Relaxed surfaces of ScTe3 (Cmcm)

Miller indices refer to the conventional cell with roughly a = 4.2 Å, b = 24.6 Å, c = 4.2 Å. A slab's termination, or an adsorbate's site, needn't be the most stable one. Unless it was free, the lattice is the bulk crystal's, which may come from another functional.

A (010) slab (2 Sc and 6 Te atoms), relaxed in r2SCAN+rVV10:
8
Lattice="4.3219 0 0 0 4.174 0 0 0 23.5777" pbc="T T F"
Te 1.08 0 7.438
Te 3.241 2.087 7.452
Sc 3.241 0 9.841
Te 1.08 2.087 10.738
Te 3.241 0 12.84
Sc 1.08 2.087 13.737
Te 1.08 0 16.126
Te 3.241 2.087 16.14
